Relaxed structures: Fm-3m Pt(111) on P63/mmc NiAs(10-11)

19 cells of Pt(111) on 6 of NiAs(10-11), with [1-32] along [1-210]; the film is strained by +2.2% and −2.5% in the plane and +0.4% along its normal. The learned potential PET-MAD placed the film on the substrate, for up to three pairs of terminations. DFT then relaxed up to 6 Å on each side of the interface, with the rest of the substrate held and the rest of the film rigid, and the same atoms of each slab alone.

The interface (As60Ni60Pt114), relaxed in r2SCAN+rVV10:
234
Lattice="-7.1869 0 0 1.7967 -17.666 0 0 0 38.4" pbc="T T F"
Ni -3.593 -13.835 6.71
Ni 0.001 -13.835 6.71
Ni -5.389 -7.946 6.71
Ni -1.796 -7.946 6.71
Ni -3.593 -2.057 6.71
Ni 0.001 -2.057 6.71
As -5.388 -17.564 7.136
As -1.795 -17.564 7.136
As -3.592 -11.676 7.136
As 0.002 -11.676 7.136
As -5.388 -5.787 7.136
As -1.795 -5.787 7.136
Ni -3.592 -16.167 7.655
Ni 0.002 -16.167 7.655
As -5.391 -14.64 7.746
As -1.797 -14.64 7.746
Ni -5.388 -10.278 7.655
Ni -1.795 -10.278 7.655
As -3.594 -8.752 7.746
As -0.001 -8.752 7.746
Ni -3.592 -4.389 7.655
Ni 0.002 -4.389 7.655
As -5.391 -2.863 7.746
As -1.797 -2.863 7.746
Ni -5.395 -12.443 8.814
Ni -1.801 -12.443 8.814
Ni -3.598 -6.554 8.814
Ni -0.004 -6.554 8.814
Ni -5.395 -0.666 8.814
Ni -1.801 -0.666 8.814
As -3.592 -16.237 9.99
As 0.001 -16.237 9.99
As -5.389 -10.348 9.99
As -1.795 -10.348 9.99
As -3.592 -4.459 9.99
As 0.001 -4.459 9.99
Ni -5.388 -14.582 10.147
Ni -1.794 -14.582 10.147
Ni -3.591 -8.693 10.147
Ni 0.003 -8.693 10.147
Ni -5.388 -2.805 10.147
Ni -1.794 -2.805 10.147
As -3.594 -12.967 10.345
As 0 -12.967 10.345
As -5.39 -7.078 10.345
As -1.797 -7.078 10.345
As -3.594 -1.189 10.345
As 0 -1.189 10.345
Ni -5.39 -16.711 11.464
Ni -1.797 -16.711 11.464
Ni -3.594 -10.823 11.464
Ni 0 -10.823 11.464
Ni -5.39 -4.934 11.464
Ni -1.797 -4.934 11.464
As -5.39 -14.554 12.565
As -1.797 -14.554 12.565
As -3.593 -8.665 12.565
As 0 -8.665 12.565
As -5.39 -2.776 12.565
As -1.797 -2.776 12.565
Ni -3.593 -12.945 12.785
Ni 0 -12.945 12.785
Ni -5.39 -7.056 12.785
Ni -1.797 -7.056 12.785
Ni -3.594 -1.167 12.785
Ni 0 -1.167 12.785
As -3.593 -17.224 13.005
As 0 -17.224 13.005
As -5.39 -11.335 13.005
As -1.797 -11.335 13.005
As -3.594 -5.447 13.005
As 0 -5.447 13.005
Ni -3.581 -15.065 14.113
Ni -0.01 -15.064 14.113
Ni -5.397 -9.182 14.122
Ni -1.783 -9.177 14.141
Ni -3.594 -3.284 14.134
Ni 0.014 -3.303 14.1
As -3.647 -12.919 15.234
As -0.041 -12.918 15.234
As -1.762 -7.051 15.243
As -5.367 -7.043 15.238
As 0.019 -1.169 15.24
As -3.571 -1.144 15.234
Ni -3.597 -17.251 15.344
Ni 0.032 -17.24 15.364
Ni -1.841 -11.355 15.364
Ni -5.425 -11.343 15.376
Ni -3.556 -5.469 15.356
Ni 0.011 -5.462 15.386
As -5.383 -15.593 15.557
As -1.788 -15.649 15.637
As -3.616 -9.708 15.624
As -1.774 -3.816 15.604
As -0.013 -9.739 15.692
As -5.386 -3.845 15.667
Ni -5.446 -13.401 16.792
Ni -1.884 -13.435 16.788
Ni -3.579 -7.519 16.833
Ni 0.086 -7.548 16.821
Ni -5.374 -1.64 16.804
Ni -1.749 -1.639 16.791
Ni -5.355 -15.71 17.834
As -3.544 -17.23 17.945
Ni -1.726 -15.756 17.926
Ni -3.712 -9.86 17.9
As -3.569 -5.376 17.891
Ni -1.711 -3.931 17.894
As -1.909 -11.384 17.993
Ni -0.127 -9.817 18.021
Ni -5.351 -3.894 17.992
As 0.149 -17.276 18.14
As -0.031 -14.142 18.094
As 0.008 -5.528 18.11
As -3.53 -2.302 18.169
As -3.634 -14.132 18.27
As -5.463 -11.397 18.284
As -5.361 -8.236 18.308
As -1.794 -8.039 18.267
As 0.029 -2.309 18.394
Pt -4.78 -12.942 20.203
Pt -3.995 -7.271 20.229
Pt -1.381 -6.428 20.176
Pt -3.482 -4.558 20.21
Pt -3.341 -17.537 20.331
Pt -0.777 -16.642 20.329
Pt -2.257 -11.956 20.335
Pt 0.287 -11.083 20.325
Pt -6.056 -5.411 20.286
Pt -0.508 -0.795 20.254
Pt -5.371 -15.702 20.378
Pt -2.768 -14.807 20.41
Pt -0.209 -13.84 20.407
Pt -4.35 -10.136 20.385
Pt -1.84 -9.213 20.359
Pt 0.7 -8.291 20.441
Pt -0.982 -3.597 20.394
Pt -5.612 -2.66 20.401
Pt -3.08 -1.735 20.42
Pt 0.769 -12.561 22.627
Pt -3.872 -11.655 22.649
Pt -1.318 -10.705 22.645
Pt -3.424 -8.844 22.64
Pt -5.505 -6.986 22.641
Pt -2.959 -6.095 22.56
Pt -0.425 -5.17 22.615
Pt -5.05 -4.236 22.613
Pt -2.035 -0.502 22.638
Pt -4.875 -17.23 22.654
Pt -2.3 -16.304 22.657
Pt 0.252 -15.374 22.68
Pt -4.377 -14.416 22.651
Pt -1.8 -13.493 22.665
Pt -5.958 -9.797 22.695
Pt -0.873 -7.922 22.653
Pt -2.53 -3.318 22.651
Pt 0.018 -2.354 22.671
Pt -4.617 -1.421 22.68
Pt 0.77 -16.928 24.909
Pt -3.859 -15.994 24.908
Pt -1.302 -15.061 24.918
Pt 1.257 -14.123 24.902
Pt -3.37 -13.2 24.91
Pt -0.815 -12.265 24.907
Pt -5.442 -11.347 24.914
Pt -2.894 -10.403 24.907
Pt -0.345 -9.474 24.919
Pt -4.972 -8.542 24.913
Pt -2.434 -7.603 24.896
Pt 0.128 -6.691 24.904
Pt -4.503 -5.758 24.881
Pt -1.958 -4.844 24.883
Pt -6.596 -3.92 24.896
Pt -4.054 -2.984 24.907
Pt -1.507 -2.054 24.909
Pt -6.143 -1.118 24.916
Pt -3.581 -0.193 24.909
Pt -3.316 -17.554 27.148
Pt -0.762 -16.625 27.148
Pt -5.396 -15.695 27.148
Pt -2.843 -14.765 27.148
Pt -0.29 -13.835 27.148
Pt -4.923 -12.905 27.148
Pt -2.37 -11.975 27.148
Pt 0.183 -11.046 27.148
Pt -4.45 -10.116 27.148
Pt -1.897 -9.186 27.148
Pt 0.656 -8.256 27.148
Pt -3.978 -7.327 27.148
Pt -1.424 -6.397 27.148
Pt -6.058 -5.467 27.148
Pt -3.505 -4.537 27.148
Pt -0.952 -3.607 27.148
Pt -5.585 -2.678 27.148
Pt -3.032 -1.748 27.148
Pt -0.479 -0.818 27.148
Pt -4.869 -17.237 29.402
Pt -2.316 -16.307 29.402
Pt 0.237 -15.377 29.402
Pt -4.396 -14.448 29.402
Pt -1.843 -13.518 29.402
Pt 0.71 -12.588 29.402
Pt -3.924 -11.658 29.402
Pt -1.37 -10.728 29.402
Pt -6.004 -9.799 29.402
Pt -3.451 -8.869 29.402
Pt -0.898 -7.939 29.402
Pt -5.531 -7.009 29.402
Pt -2.978 -6.079 29.402
Pt -0.425 -5.15 29.402
Pt -5.058 -4.22 29.402
Pt -2.505 -3.29 29.402
Pt 0.048 -2.36 29.402
Pt -4.586 -1.431 29.402
Pt -2.032 -0.501 29.402
Pt 0.768 -16.929 31.696
Pt -3.865 -15.999 31.696
Pt -1.312 -15.069 31.696
Pt 1.241 -14.139 31.696
Pt -3.393 -13.209 31.696
Pt -0.839 -12.28 31.696
Pt -5.473 -11.35 31.696
Pt -2.92 -10.42 31.696
Pt -0.367 -9.49 31.696
Pt -5 -8.56 31.696
Pt -2.447 -7.631 31.696
Pt 0.106 -6.701 31.696
Pt -4.528 -5.771 31.696
Pt -1.974 -4.841 31.696
Pt -6.608 -3.912 31.696
Pt -4.055 -2.982 31.696
Pt -1.501 -2.052 31.696
Pt -6.135 -1.122 31.696
Pt -3.582 -0.192 31.696

The strained slab of Fm-3m Pt(111) alone (Pt114), relaxed in r2SCAN+rVV10:
114
Lattice="-7.1869 0 0 1.7967 -17.666 0 0 0 25.6" pbc="T T F"
Pt -3.27 -17.535 7.184
Pt -0.717 -16.605 7.184
Pt -5.35 -15.675 7.184
Pt -2.797 -14.746 7.184
Pt -0.244 -13.816 7.184
Pt -4.878 -12.886 7.184
Pt -2.324 -11.956 7.184
Pt 0.229 -11.026 7.184
Pt -4.405 -10.096 7.184
Pt -1.851 -9.167 7.184
Pt 0.702 -8.237 7.184
Pt -3.932 -7.307 7.184
Pt -1.379 -6.378 7.184
Pt -6.013 -5.447 7.184
Pt -3.459 -4.518 7.184
Pt -0.906 -3.588 7.184
Pt -5.54 -2.658 7.184
Pt -2.986 -1.728 7.184
Pt -0.433 -0.799 7.184
Pt -4.838 -17.205 9.463
Pt -2.285 -16.276 9.463
Pt 0.269 -15.346 9.463
Pt -4.365 -14.416 9.463
Pt -1.812 -13.486 9.463
Pt 0.742 -12.556 9.463
Pt -3.892 -11.627 9.463
Pt -1.339 -10.697 9.463
Pt -5.973 -9.767 9.463
Pt -3.419 -8.837 9.463
Pt -0.866 -7.907 9.463
Pt -5.5 -6.978 9.463
Pt -2.946 -6.048 9.463
Pt -0.393 -5.118 9.463
Pt -5.027 -4.188 9.463
Pt -2.474 -3.259 9.463
Pt 0.08 -2.329 9.463
Pt -4.554 -1.399 9.463
Pt -2.001 -0.469 9.463
Pt 0.782 -16.888 11.695
Pt -3.851 -15.958 11.695
Pt -1.298 -15.029 11.695
Pt 1.255 -14.099 11.695
Pt -3.379 -13.169 11.695
Pt -0.825 -12.239 11.695
Pt -5.459 -11.309 11.695
Pt -2.906 -10.38 11.695
Pt -0.352 -9.45 11.695
Pt -4.986 -8.52 11.695
Pt -2.433 -7.59 11.695
Pt 0.121 -6.66 11.695
Pt -4.513 -5.731 11.695
Pt -1.96 -4.801 11.695
Pt -6.594 -3.871 11.695
Pt -4.04 -2.941 11.695
Pt -1.487 -2.012 11.695
Pt -6.121 -1.082 11.695
Pt -3.568 -0.152 11.695
Pt -3.327 -17.511 13.926
Pt -0.774 -16.581 13.926
Pt -5.407 -15.652 13.926
Pt -2.854 -14.722 13.926
Pt -0.301 -13.792 13.926
Pt -4.934 -12.862 13.926
Pt -2.381 -11.932 13.926
Pt 0.172 -11.003 13.926
Pt -4.462 -10.073 13.926
Pt -1.908 -9.143 13.926
Pt 0.645 -8.213 13.926
Pt -3.989 -7.283 13.926
Pt -1.436 -6.354 13.926
Pt -6.069 -5.424 13.926
Pt -3.516 -4.494 13.926
Pt -0.963 -3.564 13.926
Pt -5.596 -2.635 13.926
Pt -3.043 -1.705 13.926
Pt -0.49 -0.775 13.926
Pt -4.88 -17.194 16.18
Pt -2.327 -16.264 16.18
Pt 0.226 -15.334 16.18
Pt -4.408 -14.404 16.18
Pt -1.854 -13.475 16.18
Pt 0.699 -12.545 16.18
Pt -3.935 -11.615 16.18
Pt -1.382 -10.685 16.18
Pt -6.015 -9.755 16.18
Pt -3.462 -8.826 16.18
Pt -0.909 -7.896 16.18
Pt -5.542 -6.966 16.18
Pt -2.989 -6.036 16.18
Pt -0.436 -5.106 16.18
Pt -5.07 -4.177 16.18
Pt -2.516 -3.247 16.18
Pt 0.037 -2.317 16.18
Pt -4.597 -1.387 16.18
Pt -2.043 -0.458 16.18
Pt 0.757 -16.885 18.474
Pt -3.877 -15.956 18.474
Pt -1.323 -15.026 18.474
Pt 1.23 -14.096 18.474
Pt -3.404 -13.166 18.474
Pt -0.851 -12.236 18.474
Pt -5.484 -11.307 18.474
Pt -2.931 -10.377 18.474
Pt -0.378 -9.447 18.474
Pt -5.011 -8.517 18.474
Pt -2.458 -7.588 18.474
Pt 0.095 -6.658 18.474
Pt -4.539 -5.728 18.474
Pt -1.985 -4.798 18.474
Pt -6.619 -3.868 18.474
Pt -4.066 -2.938 18.474
Pt -1.513 -2.009 18.474
Pt -6.146 -1.079 18.474
Pt -3.593 -0.149 18.474

The interface (As60Ni60Pt114), relaxed in r2SCAN+rVV10:
234
Lattice="-7.1869 0 0 1.7967 -17.666 0 0 0 38.4" pbc="T T F"
As -5.392 -17.601 6.736
As -1.798 -17.601 6.736
As -3.595 -11.712 6.736
As -0.002 -11.712 6.736
As -5.392 -5.824 6.736
As -1.798 -5.824 6.736
As -5.391 -14.606 7.128
As -1.798 -14.606 7.128
As -3.595 -8.717 7.128
As -0.001 -8.717 7.128
As -5.391 -2.829 7.128
As -1.798 -2.829 7.128
Ni -3.595 -16.069 7.189
Ni -0.002 -16.069 7.189
Ni -5.392 -10.181 7.189
Ni -1.798 -10.181 7.189
Ni -3.595 -4.292 7.189
Ni -0.002 -4.292 7.189
Ni -5.394 -12.441 8.24
Ni -1.8 -12.441 8.24
Ni -3.597 -6.552 8.24
Ni -0.003 -6.552 8.24
Ni -5.394 -0.663 8.24
Ni -1.8 -0.663 8.24
As -3.592 -16.23 9.447
As 0.001 -16.23 9.447
As -5.389 -10.341 9.447
As -1.796 -10.341 9.447
As -3.592 -4.453 9.447
As 0.001 -4.453 9.447
Ni -5.389 -14.602 9.578
Ni -1.796 -14.602 9.578
Ni -3.593 -8.713 9.578
Ni 0.001 -8.713 9.578
Ni -5.389 -2.825 9.578
Ni -1.796 -2.825 9.578
As -3.594 -12.948 9.741
As -0.001 -12.948 9.741
As -5.391 -7.059 9.741
As -1.797 -7.059 9.741
As -3.594 -1.17 9.741
As 0 -1.17 9.741
Ni -5.392 -16.708 10.955
Ni -1.799 -16.708 10.955
Ni -3.595 -10.819 10.955
Ni -0.002 -10.819 10.955
Ni -5.392 -4.93 10.955
Ni -1.798 -4.93 10.955
As -5.39 -14.554 12
As -1.797 -14.554 12
As -3.593 -8.665 12
As 0 -8.665 12
As -5.39 -2.776 12
As -1.797 -2.776 12
Ni -3.593 -12.945 12.22
Ni 0 -12.945 12.22
Ni -5.39 -7.056 12.22
Ni -1.797 -7.056 12.22
Ni -3.594 -1.167 12.22
Ni 0 -1.167 12.22
As -3.593 -17.224 12.44
As 0 -17.224 12.44
As -5.39 -11.335 12.44
As -1.797 -11.335 12.44
As -3.594 -5.447 12.44
As 0 -5.447 12.44
Ni -5.368 -9.201 13.509
Ni -3.621 -15.067 13.552
Ni -0.023 -15.063 13.559
Ni -1.779 -9.149 13.576
Ni -3.583 -3.272 13.558
Ni -0.002 -3.283 13.555
As -1.774 -6.964 14.601
As 0.009 -12.981 14.727
As -3.563 -12.941 14.669
Ni -1.736 -11.359 14.745
As -5.354 -7.128 14.738
As -3.655 -1.159 14.706
As -0.074 -1.179 14.695
Ni -0.08 -17.243 14.781
Ni -3.628 -5.464 14.768
Ni 0.077 -5.437 14.846
Ni -3.696 -17.218 14.873
Ni -5.338 -11.343 14.875
As -1.871 -15.55 15.125
As -3.577 -9.681 15.095
As 0.068 -9.711 15.061
As -5.372 -3.798 15.076
As -1.787 -3.775 15.106
As -5.462 -15.628 15.165
Ni -0.104 -7.592 16.132
Ni -5.334 -13.512 16.178
Ni -1.837 -13.423 16.318
Ni -3.402 -7.551 16.253
Ni -5.444 -1.686 16.258
Ni -1.887 -1.622 16.373
As -1.618 -11.129 17.034
As -0.256 -17.034 17.094
As -3.499 -5.365 17.096
As -3.873 -17.207 17.292
As -5.188 -11.432 17.33
As 0.108 -5.498 17.277
Ni 0.339 -9.661 17.433
Ni -3.477 -9.718 17.494
Ni -5.364 -3.85 17.474
Ni -1.734 -3.876 17.466
Ni -2.099 -15.606 17.552
Ni 1.483 -15.537 17.672
As -1.609 -8.373 17.835
As 0.002 -2.424 17.795
As -3.823 -14.154 17.945
As -3.6 -2.526 18.13
As -0.317 -14.09 18.257
As -5.186 -8.342 18.298
Ni -1.778 -6.196 18.349
Ni -3.739 -0.303 18.312
Ni -3.155 -12.051 18.388
Ni 0.001 -11.808 18.438
Ni -5.143 -6.064 18.43
Ni -0.433 -0.296 18.352
Pt 0.847 -9.937 20.134
Pt -2.421 -16.366 20.23
Pt 0.168 -15.53 20.212
Pt -1.99 -13.632 20.188
Pt -3.732 -9.053 20.184
Pt -1.225 -8.064 20.2
Pt -5.263 -4.237 20.192
Pt -2.635 -3.414 20.176
Pt -0.095 -2.411 20.195
Pt -4.51 -14.557 20.255
Pt -1.655 -10.899 20.284
Pt -3.308 -6.16 20.31
Pt -0.604 -5.224 20.31
Pt -4.707 -1.502 20.33
Pt -2.147 -0.548 20.301
Pt -4.923 -17.302 20.47
Pt 0.569 -12.784 20.536
Pt -4.208 -11.741 20.513
Pt -5.868 -7.181 20.461
Pt -0.625 -9.537 22.533
Pt 0.353 -3.972 22.55
Pt 0.579 -16.999 22.627
Pt -4.016 -16.063 22.643
Pt -1.471 -15.124 22.558
Pt -3.583 -13.309 22.627
Pt -3.153 -10.453 22.617
Pt -5.245 -8.671 22.602
Pt -2.724 -7.684 22.569
Pt -0.178 -6.776 22.62
Pt -4.794 -5.824 22.605
Pt -2.215 -4.897 22.557
Pt -4.254 -3.07 22.565
Pt -1.703 -2.125 22.564
Pt -6.317 -1.228 22.615
Pt -3.772 -0.251 22.607
Pt 1.082 -14.263 22.677
Pt -1.088 -12.342 22.653
Pt -5.743 -11.387 22.674
Pt -2.151 -9.227 24.835
Pt 0.392 -8.307 24.846
Pt -3.758 -4.606 24.842
Pt -1.203 -3.678 24.833
Pt -5.828 -2.76 24.839
Pt -3.549 -17.639 24.878
Pt -0.998 -16.695 24.854
Pt 1.568 -15.783 24.887
Pt -3.064 -14.83 24.858
Pt -0.528 -13.899 24.869
Pt -5.166 -12.962 24.886
Pt -2.622 -12.027 24.873
Pt -0.08 -11.078 24.882
Pt -4.702 -10.161 24.876
Pt -4.242 -7.382 24.859
Pt -1.693 -6.45 24.86
Pt -6.322 -5.522 24.865
Pt -3.272 -1.826 24.85
Pt -0.72 -0.907 24.865
Pt -5.112 -17.322 27.103
Pt -2.558 -16.392 27.103
Pt -0.005 -15.462 27.103
Pt -4.639 -14.533 27.103
Pt -2.086 -13.603 27.103
Pt 0.468 -12.673 27.103
Pt -4.166 -11.743 27.103
Pt -1.613 -10.813 27.103
Pt 0.941 -9.884 27.103
Pt -3.693 -8.954 27.103
Pt -1.14 -8.024 27.103
Pt -5.774 -7.094 27.103
Pt -3.22 -6.164 27.103
Pt -0.667 -5.235 27.103
Pt -5.301 -4.305 27.103
Pt -2.748 -3.375 27.103
Pt -0.194 -2.445 27.103
Pt -4.828 -1.515 27.103
Pt -2.275 -0.586 27.103
Pt 0.522 -17.005 29.357
Pt -4.112 -16.075 29.357
Pt -1.559 -15.145 29.357
Pt 0.994 -14.215 29.357
Pt -3.639 -13.286 29.357
Pt -1.086 -12.356 29.357
Pt -5.72 -11.426 29.357
Pt -3.166 -10.496 29.357
Pt -0.613 -9.566 29.357
Pt -5.247 -8.636 29.357
Pt -2.694 -7.707 29.357
Pt -0.14 -6.777 29.357
Pt -4.774 -5.847 29.357
Pt -2.221 -4.917 29.357
Pt 0.333 -3.988 29.357
Pt -4.301 -3.058 29.357
Pt -1.748 -2.128 29.357
Pt -6.382 -1.198 29.357
Pt -3.828 -0.268 29.357
Pt -3.581 -17.626 31.651
Pt -1.028 -16.696 31.651
Pt 1.525 -15.766 31.651
Pt -3.108 -14.837 31.651
Pt -0.555 -13.907 31.651
Pt -5.189 -12.977 31.651
Pt -2.635 -12.047 31.651
Pt -0.082 -11.117 31.651
Pt -4.716 -10.188 31.651
Pt -2.163 -9.258 31.651
Pt 0.391 -8.328 31.651
Pt -4.243 -7.398 31.651
Pt -1.69 -6.468 31.651
Pt -6.324 -5.539 31.651
Pt -3.77 -4.609 31.651
Pt -1.217 -3.679 31.651
Pt -5.851 -2.749 31.651
Pt -3.297 -1.82 31.651
Pt -0.744 -0.89 31.651
